Relaxed surfaces of Cd6Te4Sb2Zn (C2)

Miller indices refer to the conventional cell with roughly a = 6.6 Å, b = 6.5 Å, c = 39.2 Å, beta = 90.5°. A slab's termination, or an adsorbate's site, needn't be the most stable one. Unless it was free, the lattice is the bulk crystal's, which may come from another functional.

A (106) slab (60 Cd, 20 Sb, 40 Te and 10 Zn atoms), relaxed in r2SCAN+rVV10 with the first 28 atoms held:
130
Lattice="6.5297 0 0 0 55.83 0 0 0 24.7884" pbc="T T F"
Cd 1.06 41.827 10.685
Cd 4.325 11.399 11.799
Sb 3.424 14.069 12.211
Cd 5.191 6.821 12.347
Zn 1.391 12.355 12.274
Cd 1.57 16.304 12.32
Sb 3.323 41.971 12.259
Cd 5.172 2.13 12.405
Te 3.579 4.465 12.377
Te 3.382 18.496 12.421
Cd 1.784 20.82 12.408
Te 3.386 23.143 12.39
Cd 1.745 25.444 12.394
Te 3.386 27.746 12.399
Cd 1.784 30.069 12.381
Te 3.382 32.393 12.367
Cd 5.191 44.068 12.441
Te 3.579 46.424 12.411
Cd 5.172 48.759 12.384
Te 3.538 51.058 12.39
Cd 5.177 53.359 12.394
Te 3.538 55.661 12.398
Sb 3.323 8.918 12.53
Cd 1.57 34.585 12.469
Zn 1.391 38.534 12.514
Sb 3.424 36.82 12.577
Cd 4.325 39.489 12.989
Cd 1.06 9.062 14.104
Sb 3.022 46.319 7.248
Sb 3.368 18.695 7.286
Sb 3.345 13.661 7.419
Te 3.303 8.987 7.491
Te 3.358 4.393 7.605
Te 3.559 23.232 7.6
Te 3.522 27.831 7.579
Te 3.49 32.448 7.602
Te 3.528 37.075 7.599
Te 3.356 50.96 7.608
Te 3.405 55.603 7.58
Sb 3.763 41.793 7.819
Cd 4.326 16.157 7.982
Cd 5.047 44.702 8.088
Cd 4.599 11.264 8.259
Cd 4.465 48.488 8.337
Cd 4.691 2.079 8.398
Cd 4.657 6.696 8.369
Cd 2.236 25.533 8.395
Cd 2.215 30.139 8.393
Cd 2.221 34.798 8.401
Cd 2.3 39.488 8.433
Cd 4.675 53.26 8.385
Zn 1.514 17.458 8.496
Cd 2.223 20.995 8.461
Zn 2.345 43.872 8.558
Cd 1.174 13.761 9.158
Zn 4.542 13.92 9.845
Cd 4.655 18.634 9.885
Cd 1.944 4.425 10.044
Cd 1.994 9.103 9.991
Sb 6.44 16.214 10.018
Cd 4.993 23.155 10.021
Cd 4.943 27.8 9.992
Cd 4.998 32.453 9.958
Cd 2.141 46.579 9.967
Te 0.205 48.691 10.032
Cd 1.904 50.985 10.006
Cd 1.989 55.626 10
Te 0.322 2.109 10.132
Te 0.311 6.788 10.068
Sb 0.141 11.35 10.128
Te 0.04 20.791 10.147
Te 0.074 25.487 10.123
Te 0.062 30.1 10.138
Te 0.043 34.784 10.131
Cd 4.782 37.085 10.083
Zn 4.808 41.148 10.101
Sb 0.263 44.387 10.131
Te 0.31 53.337 10.119
Sb 0.187 39.177 10.279
Sb 0.187 11.712 14.509
Te 0.04 30.098 14.641
Sb 0.263 6.502 14.658
Zn 4.808 9.741 14.687
Cd 4.782 13.804 14.706
Te 0.043 16.105 14.658
Te 0.062 20.789 14.65
Te 0.074 25.402 14.666
Sb 0.141 39.539 14.66
Te 0.311 44.101 14.72
Cd 1.944 46.464 14.744
Te 0.322 48.78 14.656
Te 0.31 53.382 14.67
Te 0.205 2.198 14.756
Cd 2.141 4.31 14.821
Cd 4.998 18.436 14.83
Cd 4.943 23.089 14.796
Cd 4.993 27.734 14.767
Sb 6.44 34.675 14.77
Cd 1.994 41.786 14.797
Cd 1.989 51.093 14.789
Cd 1.904 55.734 14.783
Cd 4.655 32.255 14.903
Zn 4.542 36.969 14.944
Cd 1.174 37.128 15.63
Zn 2.345 7.017 16.23
Cd 2.223 29.893 16.328
Zn 1.514 33.431 16.293
Cd 2.3 11.401 16.356
Cd 2.221 16.091 16.387
Cd 2.215 20.75 16.396
Cd 2.236 25.356 16.394
Cd 4.657 44.193 16.42
Cd 4.691 48.81 16.391
Cd 4.675 53.459 16.403
Cd 4.465 2.401 16.452
Cd 4.599 39.625 16.53
Cd 5.047 6.187 16.7
Cd 4.326 34.732 16.806
Sb 3.763 9.096 16.97
Te 3.528 13.814 17.189
Te 3.49 18.441 17.186
Te 3.522 23.058 17.21
Te 3.559 27.657 17.188
Te 3.358 46.496 17.183
Te 3.405 51.116 17.209
Te 3.356 55.759 17.181
Te 3.303 41.902 17.297
Sb 3.345 37.228 17.37
Sb 3.022 4.57 17.541
Sb 3.368 32.194 17.502

A (110) slab (36 Cd, 12 Sb, 24 Te and 6 Zn atoms), relaxed in r2SCAN+rVV10 with the first 26 atoms held:
78
Lattice="4.6297 0 0 0.2595 39.1992 0 0 0 26.948" pbc="T T F"
Zn 1.624 29.859 11.819
Sb 3.723 11.439 12.336
Sb 3.954 31.014 12.376
Cd 1.222 3.168 12.597
Te 3.529 4.79 12.567
Cd 1.454 35.892 12.583
Te 3.765 37.511 12.553
Cd 1.379 13.039 12.708
Te 3.743 17.911 12.662
Cd 1.428 19.53 12.68
Te 3.787 24.387 12.718
Cd 1.499 26.02 12.674
Zn 0.498 9.205 12.803
Cd 3.447 28.835 14.138
Cd 2.813 10.202 14.645
Cd 3.696 32.646 14.634
Te 1.17 1.534 14.898
Cd 3.283 6.386 14.872
Te 1.401 34.256 14.878
Cd 3.742 39.115 14.877
Te 1.421 14.657 15.007
Cd 3.737 16.277 14.961
Te 1.407 21.133 15.005
Cd 3.718 22.752 15.023
Sb 1.124 27.607 15.027
Sb 1.035 8.031 15.129
Sb 3.39 11.021 7.467
Sb 3.583 31.128 7.457
Te 3.42 4.987 7.742
Te 3.713 37.672 7.744
Te 3.727 17.755 7.841
Te 3.883 24.195 7.874
Zn 1.237 30.116 8.106
Zn 0.97 9.751 8.376
Cd 1.036 12.535 8.54
Cd 1.105 3.694 8.563
Cd 1.401 36.378 8.565
Cd 1.411 19.049 8.652
Cd 1.596 25.499 8.666
Cd 3.407 28.986 9.442
Cd 3.643 32.553 9.917
Cd 3.244 9.921 10.087
Cd 3.357 6.361 10.175
Cd 3.72 39.073 10.17
Te 1.146 1.534 10.303
Te 1.379 14.646 10.34
Cd 3.709 16.339 10.262
Cd 3.785 22.844 10.344
Sb 1.058 27.696 10.302
Te 1.346 34.206 10.281
Te 1.466 21.185 10.41
Sb 1.063 8.037 10.5
Sb 3.748 30.943 16.929
Sb 3.758 11.437 17.02
Te 3.751 37.412 17.121
Te 3.55 4.736 17.182
Zn 1.441 29.459 17.232
Cd 1.262 3.039 17.315
Te 3.714 17.898 17.266
Te 3.698 24.388 17.29
Cd 1.436 35.745 17.325
Zn 0.305 9.047 17.398
Cd 1.403 13.105 17.371
Cd 1.397 19.578 17.396
Cd 1.389 26.067 17.44
Cd 3.72 33 18.786
Cd 3.513 0.326 18.9
Cd 2.959 6.85 18.86
Cd 3.767 28.868 18.875
Cd 3.731 15.75 19.01
Cd 3.684 22.241 19.023
Cd 2.342 10.336 19.088
Te 1.197 1.631 19.723
Sb 1.453 27.675 19.727
Te 1.408 34.304 19.693
Te 1.416 14.434 19.836
Te 1.371 20.931 19.838
Sb 0.78 8.205 19.877

A (016) slab (60 Cd, 20 Sb, 40 Te and 10 Zn atoms), relaxed in r2SCAN+rVV10 with the first 38 atoms held:
130
Lattice="6.5649 0 0 0.366 55.4206 0 0 0 24.6164" pbc="T T F"
Sb 5.664 45.054 10.341
Cd 3.465 0.971 10.444
Te 5.101 3.274 10.43
Cd 3.452 5.572 10.421
Te 5.134 7.844 10.439
Zn 0.977 15.565 10.447
Cd 3.747 47.174 10.485
Te 5.446 49.469 10.499
Cd 3.845 51.797 10.462
Te 5.478 54.097 10.45
Cd 0.63 12.777 11.808
Zn 3.038 40.226 12.015
Sb 1.633 10.313 12.545
Cd 3.54 35.807 12.468
Cd 6.667 41.173 12.494
Cd 3.757 17.422 12.556
Cd 3.648 26.491 12.635
Te 2.001 28.784 12.632
Cd 3.668 31.061 12.643
Te 2.05 33.386 12.61
Sb 1.773 37.969 12.634
Sb 2.382 42.746 12.65
Te 1.819 0.966 12.739
Cd 0.169 3.264 12.73
Te 1.851 5.536 12.748
Cd 0.268 7.859 12.734
Sb 2.242 14.947 12.703
Te 1.964 19.589 12.668
Cd 3.628 21.866 12.684
Te 2.013 24.186 12.652
Zn 4.259 13.257 12.756
Cd 0.464 44.866 12.794
Te 2.163 47.161 12.808
Cd 0.563 49.489 12.771
Te 2.196 51.789 12.76
Cd 0.549 54.083 12.754
Cd 3.912 10.469 14.118
Zn 6.32 37.918 14.324
Sb 2.247 19.745 7.586
Te 1.781 37.974 7.683
Sb 2.833 47.601 7.743
Te 2.03 10.149 7.811
Te 1.811 24.322 7.846
Te 1.849 28.873 7.798
Te 1.801 33.423 7.807
Sb 1.675 42.652 7.756
Sb 1.775 14.923 7.923
Cd 0.734 17.437 7.945
Zn 2.461 45.066 7.944
Te 2.083 1.024 7.967
Te 2.069 5.587 7.952
Te 2.462 51.907 7.983
Cd 3.044 40.295 8.402
Cd 3.172 26.617 8.636
Cd 3.174 31.17 8.62
Cd 3.144 35.712 8.567
Cd 0.731 3.314 8.746
Cd 0.701 7.872 8.682
Cd 0.669 12.373 8.675
Cd 3.246 22.172 8.698
Zn 3.892 18.221 8.763
Cd 0.404 46.844 8.833
Cd 1.074 49.719 8.762
Cd 1.099 54.205 8.767
Cd 4.11 15.182 9.388
Zn 6.32 42.588 9.519
Cd 0.815 19.846 10.085
Cd 0.343 38.102 10.112
Cd 3.334 43.28 10.092
Sb 4.878 12.639 10.187
Cd 0.456 28.86 10.239
Cd 3.433 10.138 10.294
Cd 0.409 24.263 10.297
Te 5.328 31.125 10.35
Cd 0.437 33.426 10.279
Te 5.316 35.739 10.271
Sb 5.118 40.327 10.265
Te 5.39 21.893 10.406
Te 5.328 26.555 10.36
Sb 5.616 17.404 10.471
Sb 4.929 7.971 14.782
Sb 5.25 35.585 14.769
Te 5.357 17.256 14.89
Te 5.35 21.932 14.916
Te 5.343 26.545 14.888
Te 5.316 31.205 14.936
Sb 5.487 40.384 14.894
Sb 5.465 12.706 14.998
Cd 0.623 15.036 15.025
Cd 0.384 28.908 15.03
Te 5.414 49.553 15.009
Te 5.428 54.184 14.999
Cd 3.468 1.142 15.118
Te 5.144 3.43 15.063
Zn 0.742 10.778 15.104
Cd 0.363 19.591 15.112
Cd 0.43 24.258 15.057
Cd 0.634 33.402 15.11
Cd 3.438 38.332 15.072
Te 5.39 44.885 15.066
Cd 3.291 5.629 15.228
Cd 3.674 42.557 15.205
Cd 3.793 47.222 15.188
Cd 3.785 51.882 15.169
Cd 3.175 21.951 16.644
Cd 3.173 26.595 16.621
Cd 3.067 31.31 16.645
Zn 3.431 35.563 16.623
Cd 0.869 3.615 16.728
Cd 0.248 7.759 16.746
Zn 3.146 8.199 16.72
Cd 3.177 12.653 16.658
Cd 3.205 17.261 16.66
Cd 1.064 40.257 16.684
Cd 1.023 49.592 16.745
Cd 1.049 54.274 16.719
Cd 0.534 36.15 16.82
Cd 1.018 44.936 16.777
Sb 1.819 10.303 17.425
Te 1.925 19.606 17.423
Te 1.894 24.261 17.438
Te 1.871 28.889 17.399
Te 1.991 1.151 17.492
Te 1.896 14.996 17.52
Te 2.296 51.918 17.532
Sb 1.967 33.674 17.606
Te 2.273 42.625 17.602
Te 2.299 47.274 17.554
Sb 2.397 37.986 17.669
Sb 2.03 5.919 17.797

A (001) slab (24 Cd, 8 Sb, 16 Te and 4 Zn atoms), relaxed in r2SCAN+rVV10 with the first 40 atoms held:
52
Lattice="6.5297 0 0 0 6.5649 0 0 0 53.5783" pbc="T T F"
Te 3.538 1.83 12.062
Te 0.273 5.112 12.062
Cd 1.912 0.183 13.68
Cd 5.177 3.465 13.68
Te 0.273 1.819 15.299
Te 3.538 5.101 15.299
Cd 5.172 0.169 16.918
Cd 1.907 3.452 16.918
Te 3.579 1.851 18.538
Te 0.314 5.134 18.538
Cd 1.927 0.268 20.171
Cd 5.191 3.55 20.171
Sb 0.059 1.633 21.773
Sb 3.323 4.915 21.773
Cd 4.325 0.63 22.995
Cd 1.06 3.912 22.995
Zn 1.391 0.977 24.004
Zn 4.656 4.259 24.004
Sb 3.424 2.242 25.162
Sb 0.159 5.524 25.162
Cd 4.835 0.475 26.809
Cd 1.57 3.757 26.809
Te 0.117 1.964 28.421
Te 3.382 5.247 28.421
Cd 1.784 0.346 30.042
Cd 5.049 3.628 30.042
Te 3.386 2.013 31.661
Te 0.121 5.296 31.661
Cd 5.009 0.366 33.28
Cd 1.745 3.648 33.28
Te 0.121 2.001 34.898
Te 3.386 5.284 34.898
Cd 1.784 0.386 36.517
Cd 5.049 3.668 36.517
Te 3.382 2.05 38.139
Te 0.117 5.333 38.139
Cd 4.835 0.257 39.75
Cd 1.57 3.54 39.75
Sb 0.159 1.773 41.397
Sb 3.424 5.055 41.397
Cd 1.906 0.186 8.696
Te 0.046 2.053 8.746
Te 3.766 4.884 8.748
Cd 5.17 0.188 10.417
Cd 1.904 3.47 10.416
Zn 4.469 2.856 42.494
Zn 1.421 6.347 42.579
Cd 1.296 3.507 43.464
Cd 4.744 6.532 43.515
Sb 3.211 1.951 44.784
Sb 0.472 5.782 45.055
Cd 5.175 3.778 45.175

A (11-1) slab (36 Cd, 12 Sb, 24 Te and 6 Zn atoms), relaxed in r2SCAN+rVV10 with the first 35 atoms held:
78
Lattice="4.6297 0 0 0.2346 39.4413 0 0 0 28.6375" pbc="T T F"
Te 1.22 2.004 11.504
Cd 3.533 0.394 11.673
Cd 1.453 20.127 11.791
Te 3.767 18.518 11.962
Cd 3.472 29.539 12.146
Cd 3.721 33.382 12.191
Te 1.426 35.01 12.245
Sb 3.748 12.053 12.398
Cd 1.404 13.685 12.58
Zn 0.523 9.888 13.125
Sb 1.149 28.424 13.173
Te 3.554 5.476 13.409
Cd 1.247 3.869 13.629
Cd 3.742 23.602 13.739
Te 1.432 21.993 13.912
Te 3.765 38.483 14.155
Zn 1.624 30.798 14.325
Cd 3.762 17.165 14.438
Cd 1.454 36.879 14.374
Te 1.446 15.561 14.673
Sb 3.954 32.01 14.742
Cd 2.838 11.095 14.837
Cd 3.308 7.332 15.51
Sb 1.06 8.996 15.572
Cd 1.499 27.086 15.624
Te 3.787 25.469 15.859
Te 1.195 2.517 16.105
Cd 3.508 0.907 16.274
Cd 1.428 20.641 16.392
Te 3.743 19.031 16.563
Cd 3.447 30.052 16.747
Cd 3.696 33.895 16.792
Te 1.401 35.523 16.846
Sb 3.723 12.566 16.999
Cd 1.379 14.198 17.181
Te 3.787 17.704 7.197
Sb 3.502 11.211 7.498
Cd 1.474 19.036 7.849
Sb 1.486 27.646 8.135
Cd 3.794 29.051 8.407
Cd 1.023 12.671 8.508
Te 3.513 5.146 8.572
Zn 0.283 9.674 8.993
Te 1.439 21.471 9.21
Te 3.769 38.196 9.376
Cd 1.197 3.946 9.535
Zn 1.434 30.167 9.616
Cd 3.801 16.639 9.82
Cd 3.744 22.907 9.844
Te 1.472 14.983 10.026
Sb 3.724 31.493 10.04
Cd 2.625 10.791 10.239
Cd 1.455 36.991 10.307
Cd 1.568 26.857 10.819
Cd 3.433 6.748 10.857
Sb 1.155 8.408 11.06
Te 3.854 25.141 11.333
Zn 0.304 10.261 17.705
Sb 1.135 28.957 17.797
Te 3.564 5.961 17.99
Cd 1.279 4.275 18.335
Cd 3.704 23.86 18.314
Cd 3.723 17.058 18.498
Te 1.392 22.28 18.589
Te 3.742 38.948 18.701
Zn 1.411 31.351 19.008
Cd 1.426 37.293 19.073
Cd 2.405 11.677 19.234
Sb 3.725 32.483 19.297
Cd 2.922 8.228 19.42
Te 1.409 15.82 19.457
Cd 1.35 26.834 19.596
Cd 3.531 1.796 20.233
Sb 0.757 9.726 20.269
Te 3.657 25.673 20.519
Cd 3.7 34.776 20.804
Te 1.214 3.202 20.898
Te 1.389 36.165 21.592

A (11-2) slab (36 Cd, 12 Sb, 24 Te and 6 Zn atoms), relaxed in r2SCAN+rVV10 with the first 28 atoms held:
78
Lattice="4.6297 0 0 0.2098 40.2185 0 0 0 27.8141" pbc="T T F"
Cd 1.247 4.471 11.6
Cd 3.447 30.839 11.702
Cd 2.838 11.788 11.974
Cd 1.428 21.449 12.426
Te 3.74 39.954 12.675
Te 3.743 19.869 12.781
Sb 1.06 9.787 12.944
Sb 1.124 29.849 12.851
Cd 3.308 8.127 13.073
Cd 1.429 38.386 13.076
Zn 1.599 32.339 13.723
Cd 1.379 15.139 13.947
Sb 3.723 13.496 13.953
Cd 3.718 25.124 13.964
Sb 3.929 33.591 13.999
Te 1.195 3.411 14.215
Te 1.407 23.544 14.32
Cd 3.508 1.831 14.567
Zn 0.498 11.43 14.923
Cd 3.737 18.808 15.394
Cd 1.474 28.8 15.438
Te 3.529 7.079 15.71
Te 1.376 37.321 15.687
Te 1.421 17.242 15.812
Cd 3.672 35.698 15.82
Te 3.762 27.22 15.857
Cd 1.222 5.507 16.112
Cd 3.422 31.875 16.214
Cd 2.797 10.542 7.726
Sb 1.447 28.474 7.917
Te 3.755 18.577 8.045
Cd 3.755 29.918 8.059
Te 3.704 39.23 8.086
Sb 0.596 8.851 8.165
Cd 1.441 19.973 8.566
Cd 2.801 7.432 9.09
Zn 1.395 31.143 9.097
Cd 1.39 38.165 9.105
Sb 3.742 12.572 9.395
Sb 3.678 32.526 9.385
Te 1.188 2.623 9.575
Te 1.408 22.51 9.716
Cd 1.429 13.991 10.016
Cd 3.502 1.079 10.071
Cd 3.714 24.008 10.181
Zn 0.413 10.235 10.41
Cd 1.531 28.021 10.683
Cd 3.753 17.887 10.779
Te 1.341 36.251 11.157
Te 3.547 6.041 11.315
Te 1.437 16.374 11.359
Te 3.818 26.399 11.402
Cd 3.638 34.634 11.357
Cd 3.146 13.092 16.63
Te 3.5 0.624 17.133
Cd 1.334 22.666 17.068
Te 3.645 20.967 17.159
Sb 1.227 10.861 17.324
Sb 1.107 30.908 17.383
Cd 3.523 9.251 17.595
Cd 1.395 39.228 17.755
Zn 1.397 33.412 18.325
Cd 3.514 3.005 18.387
Cd 0.987 16.3 18.483
Cd 3.646 26.021 18.523
Sb 3.71 34.574 18.474
Zn 0.987 13.072 18.701
Te 1.199 4.492 18.826
Sb 3.398 14.446 19.057
Te 1.334 24.5 19.061
Cd 3.495 19.315 19.37
Cd 1.293 29.079 19.474
Cd 3.675 36.992 19.76
Cd 1.208 7.092 19.878
Te 3.522 8.472 20.343
Te 1.364 38.474 20.401
Te 1.186 18.232 20.477
Te 3.602 28.05 20.535

A (11-2) slab (36 Cd, 12 Sb, 24 Te and 6 Zn atoms), relaxed in r2SCAN+rVV10 with the first 28 atoms held:
78
Lattice="4.6297 0 0 0.2098 40.2185 0 0 0 27.8141" pbc="T T F"
Cd 1.247 4.471 11.6
Cd 3.447 30.839 11.702
Cd 2.838 11.788 11.974
Cd 1.428 21.449 12.426
Te 3.74 39.954 12.675
Te 3.743 19.869 12.781
Sb 1.06 9.787 12.944
Sb 1.124 29.849 12.851
Cd 3.308 8.127 13.073
Cd 1.429 38.386 13.076
Zn 1.599 32.339 13.723
Cd 1.379 15.139 13.947
Sb 3.723 13.496 13.953
Cd 3.718 25.124 13.964
Sb 3.929 33.591 13.999
Te 1.195 3.411 14.215
Te 1.407 23.544 14.32
Cd 3.508 1.831 14.567
Zn 0.498 11.43 14.923
Cd 3.737 18.808 15.394
Cd 1.474 28.8 15.438
Te 3.529 7.079 15.71
Te 1.376 37.321 15.687
Te 1.421 17.242 15.812
Cd 3.672 35.698 15.82
Te 3.762 27.22 15.857
Cd 1.222 5.507 16.112
Cd 3.422 31.875 16.214
Cd 2.88 10.55 7.667
Sb 1.426 28.473 7.918
Te 3.754 18.574 8.044
Cd 3.734 29.914 8.041
Te 3.708 39.226 8.088
Sb 0.67 8.874 8.155
Cd 1.44 19.972 8.563
Cd 2.885 7.473 9.1
Zn 1.385 31.139 9.109
Cd 1.394 38.16 9.107
Sb 3.722 12.58 9.393
Sb 3.678 32.519 9.383
Te 1.19 2.623 9.575
Te 1.413 22.508 9.714
Cd 1.403 13.999 10
Cd 3.504 1.076 10.07
Cd 3.72 24.007 10.177
Zn 0.436 10.256 10.402
Cd 1.513 28.02 10.68
Cd 3.754 17.887 10.779
Te 1.358 36.249 11.161
Te 3.548 6.039 11.32
Cd 3.658 34.628 11.345
Te 1.437 16.372 11.358
Te 3.803 26.396 11.402
Cd 3.162 13.082 16.636
Te 3.489 0.624 17.133
Cd 1.339 22.664 17.067
Te 3.65 20.965 17.161
Sb 1.22 10.859 17.325
Sb 1.112 30.911 17.386
Cd 3.515 9.247 17.598
Cd 1.382 39.227 17.755
Zn 1.367 33.418 18.332
Cd 3.516 3.004 18.388
Cd 1.016 16.294 18.485
Cd 3.656 26.021 18.525
Sb 3.681 34.581 18.479
Zn 1 13.075 18.698
Te 1.199 4.492 18.827
Sb 3.405 14.451 19.06
Te 1.343 24.498 19.06
Cd 3.505 19.313 19.372
Cd 1.308 29.081 19.475
Cd 3.661 37 19.766
Cd 1.2 7.09 19.885
Te 3.515 8.472 20.345
Te 1.349 38.482 20.405
Te 1.195 18.229 20.478
Te 3.615 28.05 20.535

A (111) slab (36 Cd, 12 Sb, 24 Te and 6 Zn atoms), relaxed in r2SCAN+rVV10 with the first 26 atoms held:
78
Lattice="4.6297 0 0 0.2844 39.5019 0 0 0 27.5064" pbc="T T F"
Te 1.446 13.612 11.784
Cd 3.762 15.226 11.928
Cd 1.478 34.985 11.865
Te 3.79 36.596 12.026
Te 1.432 20.044 12.542
Cd 1.222 1.912 12.638
Cd 3.472 27.794 12.582
Cd 3.742 21.65 12.749
Te 3.529 3.526 12.799
Sb 3.723 10.157 13.348
Sb 1.149 26.471 13.322
Cd 3.721 31.521 13.522
Zn 0.498 7.883 13.55
Cd 1.379 11.702 13.905
Te 1.426 33.091 13.953
Te 3.743 16.546 14.43
Cd 3.767 37.917 14.521
Cd 1.428 18.151 14.639
Te 1.17 0.02 14.732
Zn 1.624 28.51 14.994
Te 3.787 22.971 15.245
Cd 3.283 4.841 15.275
Cd 1.499 24.598 15.393
Cd 2.813 8.658 15.497
Sb 1.035 6.445 15.722
Sb 3.954 29.592 15.683
Te 1.494 13.921 7.106
Te 3.82 37.511 7.25
Te 1.488 20.495 7.738
Cd 1.514 36.181 7.886
Cd 3.806 15.134 7.999
Te 3.559 4.382 8.095
Sb 1.778 26.765 8.268
Sb 3.658 10.499 8.361
Cd 4.114 28.133 8.622
Cd 1.246 3.009 8.737
Cd 3.798 21.682 8.71
Te 1.308 33.74 9.23
Cd 1.169 12.132 9.292
Zn 0.341 8.674 9.504
Cd 3.561 32.267 9.753
Te 3.784 17.157 9.897
Cd 3.801 38.489 9.914
Cd 1.469 18.815 9.979
Te 1.203 0.61 10.147
Zn 1.933 28.682 10.234
Cd 3.593 5.487 10.683
Te 3.912 23.61 10.689
Cd 1.628 25.312 10.748
Cd 2.648 9.684 10.845
Sb 4.35 30.002 11.028
Sb 1.301 7.031 11.236
Te 1.437 13.213 16.296
Te 3.798 35.939 16.496
Cd 1.49 34.244 16.623
Cd 3.761 14.848 16.685
Te 1.434 19.562 17.077
Cd 1.18 1.166 17.336
Te 3.471 2.866 17.327
Cd 3.748 21.203 17.482
Cd 1.225 10.968 17.834
Sb 1.429 26.009 17.804
Cd 3.743 27.626 18.006
Zn 0.454 7.158 18.136
Sb 3.567 9.498 18.14
Cd 3.802 30.997 18.262
Cd 3.761 37.783 18.545
Cd 1.431 17.279 18.617
Te 1.49 32.556 18.729
Cd 2.933 4.664 19.342
Te 3.745 15.874 19.273
Cd 1.451 23.728 19.356
Te 1.447 38.98 19.54
Zn 1.443 28.064 19.788
Te 3.763 22.294 20.032
Cd 2.895 7.698 20.154
Sb 0.7 5.989 20.504
Sb 3.762 29.149 20.484

A (112) slab (36 Cd, 12 Sb, 24 Te and 6 Zn atoms), relaxed in r2SCAN+rVV10 with the first 29 atoms held:
78
Lattice="4.6297 0 0 0.3092 40.3372 0 0 0 27.8272" pbc="T T F"
Cd 3.737 12.882 11.629
Cd 1.499 22.891 11.639
Zn 1.624 26.823 11.689
Cd 3.767 36.222 12.29
Zn 0.473 5.402 12.404
Sb 3.698 7.684 12.462
Sb 3.954 27.819 12.496
Te 1.455 37.793 12.682
Te 1.407 17.599 12.787
Cd 1.354 9.156 13.192
Cd 3.718 19.17 13.176
Cd 3.447 25.294 13.71
Cd 3.258 2.184 13.771
Cd 1.454 32.52 13.816
Te 3.765 34.102 14.16
Te 3.718 13.908 14.265
Sb 1.124 23.895 14.294
Sb 1.01 3.726 14.398
Cd 2.788 5.95 14.426
Cd 1.403 15.48 14.655
Cd 3.696 28.89 15.067
Cd 1.482 38.819 15.317
Te 3.48 0.067 15.66
Te 1.401 30.4 15.675
Te 1.396 10.203 15.8
Te 3.762 20.199 15.806
Cd 3.712 11.79 16.128
Cd 1.474 21.798 16.138
Zn 1.599 25.731 16.188
Sb 3.226 8.502 7.466
Sb 3.752 28.921 7.659
Zn 0.808 7.108 8.038
Te 1.427 39.142 7.985
Te 1.412 18.368 8.181
Zn 1.463 27.742 8.26
Cd 3.74 37.74 8.472
Cd 3.837 26.236 8.838
Cd 0.775 9.79 8.949
Cd 3.725 19.423 9.206
Te 3.712 14.764 9.642
Te 3.779 35.18 9.573
Sb 1.532 25.052 9.707
Sb 0.956 5.003 9.773
Cd 3.243 3.496 9.889
Cd 3.011 7.168 9.907
Cd 1.475 33.687 10.043
Cd 1.398 16.297 10.162
Cd 3.64 29.706 10.351
Cd 1.47 39.826 10.73
Te 3.467 1.071 11.18
Te 1.354 31.265 11.204
Te 1.385 11.203 11.252
Te 3.797 21.303 11.286
Zn 0.552 4.198 16.895
Cd 3.719 34.931 16.932
Sb 3.699 6.524 17.002
Sb 3.912 26.692 17.023
Te 1.402 36.626 17.034
Te 1.416 16.629 17.239
Cd 1.373 7.986 17.661
Cd 3.734 18.256 17.832
Cd 2.979 0.985 18.326
Cd 3.778 24.214 18.369
Cd 1.444 31.554 18.376
Cd 1.371 14.234 18.472
Cd 2.969 4.411 18.68
Sb 1.464 22.819 18.801
Te 3.687 12.737 18.881
Te 3.756 33.075 18.904
Sb 0.798 2.752 19.064
Cd 3.767 28.462 19.175
Cd 1.274 38.288 19.24
Cd 3.659 10.123 19.901
Cd 1.459 20.364 20
Te 1.457 29.446 20.292
Te 3.596 39.385 20.32
Te 1.344 8.738 20.396
Te 3.772 18.861 20.53

A (112) slab (36 Cd, 12 Sb, 24 Te and 6 Zn atoms), relaxed in r2SCAN+rVV10 with the first 29 atoms held:
78
Lattice="4.6297 0 0 0.3092 40.3372 0 0 0 27.8272" pbc="T T F"
Cd 3.737 12.882 11.629
Cd 1.499 22.891 11.639
Zn 1.624 26.823 11.689
Cd 3.767 36.222 12.29
Zn 0.473 5.402 12.404
Sb 3.698 7.684 12.462
Sb 3.954 27.819 12.496
Te 1.455 37.793 12.682
Te 1.407 17.599 12.787
Cd 1.354 9.156 13.192
Cd 3.718 19.17 13.176
Cd 3.447 25.294 13.71
Cd 3.258 2.184 13.771
Cd 1.454 32.52 13.816
Te 3.765 34.102 14.16
Te 3.718 13.908 14.265
Sb 1.124 23.895 14.294
Sb 1.01 3.726 14.398
Cd 2.788 5.95 14.426
Cd 1.403 15.48 14.655
Cd 3.696 28.89 15.067
Cd 1.482 38.819 15.317
Te 3.48 0.067 15.66
Te 1.401 30.4 15.675
Te 1.396 10.203 15.8
Te 3.762 20.199 15.806
Cd 3.712 11.79 16.128
Cd 1.474 21.798 16.138
Zn 1.599 25.731 16.188
Sb 3.218 8.442 7.422
Sb 3.789 28.925 7.656
Zn 0.807 7.047 8.002
Te 1.437 39.142 7.98
Te 1.41 18.37 8.181
Zn 1.49 27.746 8.264
Cd 3.752 37.742 8.469
Cd 3.838 26.245 8.838
Cd 0.716 9.737 8.998
Cd 3.723 19.423 9.205
Te 3.71 14.766 9.642
Te 3.77 35.182 9.572
Sb 1.531 25.054 9.706
Sb 0.959 4.988 9.789
Cd 3.245 3.487 9.902
Cd 2.966 7.196 9.911
Cd 1.46 33.691 10.042
Cd 1.397 16.296 10.162
Cd 3.675 29.711 10.35
Cd 1.479 39.822 10.726
Te 3.474 1.06 11.186
Te 1.384 31.267 11.202
Te 1.385 11.208 11.258
Te 3.797 21.305 11.284
Zn 0.568 4.192 16.899
Cd 3.721 34.931 16.933
Sb 3.698 6.522 16.998
Sb 3.91 26.692 17.016
Te 1.403 36.624 17.034
Te 1.41 16.63 17.239
Cd 1.373 7.985 17.66
Cd 3.725 18.256 17.833
Cd 3.001 0.99 18.327
Cd 3.762 24.21 18.368
Cd 1.443 31.553 18.377
Cd 1.38 14.234 18.47
Cd 2.984 4.397 18.668
Sb 1.449 22.824 18.798
Te 3.693 12.738 18.882
Te 3.756 33.073 18.905
Sb 0.808 2.748 19.079
Cd 3.765 28.458 19.17
Cd 1.276 38.288 19.239
Cd 3.659 10.123 19.9
Cd 1.456 20.369 19.996
Te 1.456 29.44 20.288
Te 3.598 39.383 20.32
Te 1.344 8.739 20.396
Te 3.77 18.867 20.529
